Relaxed structures from a DFT study of the aqueous cleavage of the Al-O bond of Al(OH)2(H2O)-OAl(OH)2(H2O) (a cluster model of Al2O3) by H2SO4; 3 further explicit waters, its parts already together

They can include metastable forms and fragments. Learned potentials proposed many of the starting structures.

The reactants' complex (2 Al, 16 H, 14 O and 1 S atoms, singlet), relaxed in B3LYP-D4 in a continuum of water:
33
pbc="F F F"
O 0.208 -0.528 -2.941
Al -0.831 0.434 -1.934
O -2.041 1.448 -2.638
O -1.572 -0.777 -0.776
O 0.111 1.515 -0.836
Al 1.69 1.255 -0.051
O 2.955 1.918 -0.993
O 1.862 -0.489 0.358
O 1.495 1.925 1.631
O 0.141 -1.453 2.059
S -0.804 -0.5 2.729
O -0.013 0.681 3.203
O -1.792 -0.02 1.708
O -1.482 -1.142 3.848
O 1.747 -2.18 -1.512
O -0.482 -3.064 -0.084
O -1.589 2.565 0.798
H 0.541 -0.164 -3.773
H -2.711 1.056 -3.213
H -1.205 -1.709 -0.693
H -1.695 -0.472 0.182
H 3.877 1.788 -0.733
H 1.23 -0.872 1.052
H 1.388 2.882 1.762
H 0.859 1.427 2.304
H -0.308 -2.675 0.805
H -0.537 2.033 -0.238
H 1.887 -1.19 -0.419
H 1.235 -1.614 -2.154
H -1.023 -3.855 0.06
H 1.056 -2.75 -1.112
H -2.417 2.824 0.365
H -1.781 1.701 1.236

The products' complex (2 Al, 16 H, 14 O and 1 S atoms, singlet), relaxed in B3LYP-D4 in a continuum of water:
33
pbc="F F F"
O -0.502 2.49 1.391
Al -1.159 1.343 2.605
O 0.124 0.141 2.902
O -1.544 2.114 4.125
O -2.491 0.489 1.819
Al 0.892 0.179 -0.708
O 2.33 0.154 -1.835
O 1.001 -0.857 0.789
O 1.666 1.664 0.232
O -1.83 -2.552 -1.775
S -0.373 -2.568 -1.607
O 0.11 -1.119 -1.724
O 0.015 -3.055 -0.266
O 0.309 -3.314 -2.674
O -0.587 1.253 -0.911
O 2.628 -1.892 -3.329
O -2.785 -0.037 -0.801
H -0.699 3.433 1.488
H 0.855 0.4 3.481
H 0.641 -1.772 0.642
H -2.235 2.789 4.137
H 1.825 -2.446 -3.177
H 0.659 -0.468 1.711
H 2.469 1.511 0.757
H 0.986 2.122 0.824
H 2.626 -1.687 -4.277
H 3.127 0.699 -1.744
H -1.478 0.743 -0.994
H -0.714 1.889 -0.143
H 2.49 -0.639 -2.478
H -3.038 -0.071 2.387
H -2.75 0.029 0.193
H -2.57 -0.964 -1.04

An intermediate (2 Al, 16 H, 14 O and 1 S atoms, singlet), relaxed in B3LYP-D4 in a continuum of water:
33
pbc="F F F"
O -1.503 1.563 -2.5
Al -1.117 -0.151 -2.421
O -0.462 -0.81 -3.899
O -2.418 -1.204 -1.838
O 0.015 -0.271 -1.023
Al -0.208 -0.628 0.795
O 1.271 -1.86 0.861
O -1.738 0.513 1.025
O -0.488 -1.13 2.671
O 3.091 1.705 1.521
S 1.873 1.746 0.695
O 0.87 0.788 1.337
O 2.14 1.261 -0.676
O 1.263 3.084 0.684
O -1.362 -2.084 0.3
O 3.475 -0.994 1.96
O -1.428 2.792 -0.124
H -2 1.911 -3.253
H 0.093 -0.239 -4.446
H -1.661 1.445 0.601
H -2.895 -1.764 -2.465
H 4.28 -1.296 1.512
H -2.605 0.157 0.776
H -0.85 -0.455 3.268
H 0.233 -1.573 3.149
H 3.466 -0.013 1.85
H 1.467 -2.362 0.054
H -1.904 -1.871 -0.545
H -1.967 -2.441 0.969
H 2.153 -1.551 1.254
H 0.84 0.273 -1.116
H -0.492 3.006 0.083
H -1.433 2.451 -1.06
